Relaxed surfaces of TbH2Cl (R-3m)

Miller indices refer to the conventional cell with roughly a = 3.7 Å, c = 30.4 Å. A slab's termination, or an adsorbate's site, needn't be the most stable one. Unless it was free, the lattice is the bulk crystal's, which may come from another functional.

A (0001) slab (2 Cl, 4 H and 2 Tb atoms), relaxed in RPBE:
8
Lattice="3.6784 0 0 -1.8392 3.1856 0 0 0 22.1394" pbc="T T F"
Cl 0 0 7.593
Tb 1.839 1.062 9.414
H 0 2.124 9.65
H 0 0 10.459
H 1.839 1.062 11.681
H 0 2.124 12.489
Tb 0 0 12.726
Cl 1.839 1.062 14.546

A (0001) slab with H added as an adsorbate (6 Cl, 13 H and 6 Tb atoms, net moment 1 μB), relaxed in RPBE with the first 12 atoms held:
25
Lattice="0 6.3712 0 -5.5176 3.1856 0 0 0 22.1394" pbc="T T F"
Cl 0 0 6.343
Cl -1.839 3.186 6.343
Cl -3.678 6.371 6.343
Tb -1.839 1.062 8.164
Tb -3.678 4.247 8.164
Tb 0 4.247 8.164
H -3.678 2.124 8.4
H 0 2.124 8.4
H -1.839 5.309 8.4
H 0 0 9.209
H -1.839 3.186 9.209
H -3.678 6.371 9.209
H -1.839 1.062 10.434
H -3.678 4.247 10.434
H 0 4.248 10.433
H -3.678 2.124 11.237
H 0 2.124 11.236
H -1.84 5.309 11.237
Tb 0 0 11.475
Tb -1.839 3.185 11.475
Tb -3.679 6.372 11.475
Cl -1.84 1.062 13.296
Cl -3.678 4.248 13.295
Cl 0 4.247 13.296
H -0.002 6.37 17.103

A (0001) slab with H added as an adsorbate (6 Cl, 13 H and 6 Tb atoms, net moment 0.5 μB), relaxed in RPBE with the first 12 atoms held:
25
Lattice="0 6.3712 0 -5.5176 3.1856 0 0 0 22.1394" pbc="T T F"
Cl 0 0 6.343
Cl -1.839 3.186 6.343
Cl -3.678 6.371 6.343
Tb -1.839 1.062 8.164
Tb -3.678 4.247 8.164
Tb 0 4.247 8.164
H -3.678 2.124 8.4
H 0 2.124 8.4
H -1.839 5.309 8.4
H 0 0 9.209
H -1.839 3.186 9.209
H -3.678 6.371 9.209
H -1.87 7.415 10.43
H -3.676 4.233 10.507
H -0.011 4.256 10.509
H -5.516 5.311 11.289
Tb -0.028 0.018 11.439
Tb -1.838 3.153 11.441
Tb -3.665 6.38 11.393
H -3.718 2.149 11.508
H -1.837 5.263 11.509
Cl -1.877 7.41 13.317
Cl -3.946 4.396 13.643
Cl -0.001 3.929 13.656
H -4.801 5.72 13.849

A (0001) slab with H added as an adsorbate (6 Cl, 13 H and 6 Tb atoms, net moment 1 μB), relaxed in RPBE with the first 12 atoms held:
25
Lattice="0 6.3712 0 -5.5176 3.1856 0 0 0 22.1394" pbc="T T F"
Cl 0 0 6.343
Cl -1.839 3.186 6.343
Cl -3.678 6.371 6.343
Tb -1.839 1.062 8.164
Tb -3.678 4.247 8.164
Tb 0 4.247 8.164
H -3.678 2.124 8.4
H 0 2.124 8.4
H -1.839 5.309 8.4
H 0 0 9.209
H -1.839 3.186 9.209
H -3.678 6.371 9.209
H -3.679 2.123 10.288
H -1.851 1.069 10.461
H -3.678 4.233 10.461
H -5.506 7.44 10.461
H 0 2.124 11.198
H -1.839 5.309 11.197
Tb -5.493 3.171 11.489
Tb -1.864 3.171 11.489
Tb -3.678 6.4 11.489
H -3.678 2.124 11.839
Cl -1.77 1.022 13.33
Cl -0.069 4.208 13.33
Cl -3.678 4.327 13.33

A (0001) slab with CO added as an adsorbate (1 C, 6 Cl, 12 H, 1 O and 6 Tb atoms), relaxed in r2SCAN with the first 12 atoms held:
26
Lattice="0 6.3712 0 -5.5176 3.1856 0 0 0 22.1188" pbc="T T F"
Cl 0 0 6.401
Cl -1.839 3.186 6.401
Cl -3.678 6.371 6.401
Tb -1.839 1.062 8.182
Tb -3.678 4.247 8.182
Tb 0 4.247 8.182
H -3.678 2.124 8.411
H 0 2.124 8.411
H -1.839 5.309 8.411
H 0 0 9.209
H -1.839 3.186 9.209
H -3.678 6.371 9.209
H -1.839 1.062 10.411
H -3.678 4.248 10.411
H 0 4.248 10.41
H -3.678 2.124 11.21
H 0 2.123 11.21
H -1.839 5.31 11.21
Tb -1.838 3.186 11.437
Tb -3.679 6.372 11.437
Tb 0 6.37 11.437
Cl -1.839 1.063 13.219
Cl -3.678 4.248 13.219
Cl 0 4.248 13.217
C -0.007 0.614 16.42
O -5.484 4.914 16.58

A (0001) slab (4 Cl, 8 H and 4 Tb atoms), relaxed in r2SCAN+rVV10:
16
Lattice="3.6784 0 0 -1.8392 3.1856 0 0 0 31.6203" pbc="T T F"
Cl 0 0 7.528
Tb 1.839 1.062 9.305
H 0 2.124 9.537
H 0 0 10.325
H 1.839 1.062 11.524
H 0 2.124 12.314
Tb 0 0 12.544
Cl 1.839 1.062 14.318
Cl 0 2.124 17.302
Tb 0 0 19.076
H 1.839 1.062 19.306
H 0 2.124 20.096
H 0 0 21.296
H 1.839 1.062 22.083
Tb 0 2.124 22.316
Cl 0 0 24.092

A (0001) slab (6 Cl, 12 H and 6 Tb atoms), relaxed in r2SCAN+rVV10 with the first 8 atoms held:
24
Lattice="3.6784 0 0 -1.8392 3.1856 0 0 0 41.1585" pbc="T T F"
Cl 0 2.124 17.228
Tb 0 0 18.979
H 1.839 1.062 19.213
H 0 2.124 19.981
H 0 0 21.177
H 1.839 1.062 21.945
Tb 0 2.124 22.18
Cl 0 0 23.93
Cl 0 0 7.452
Tb 1.839 1.062 9.228
H 0 2.124 9.459
H 0 0 10.248
H 1.839 1.062 11.448
H 0 2.124 12.24
Tb 0 0 12.469
Cl 1.839 1.062 14.243
Cl 1.839 1.062 26.916
Tb 0 2.124 28.69
H 0 0 28.919
H 1.839 1.062 29.71
H 0 2.124 30.91
H 0 0 31.699
Tb 1.839 1.062 31.93
Cl 0 2.124 33.707
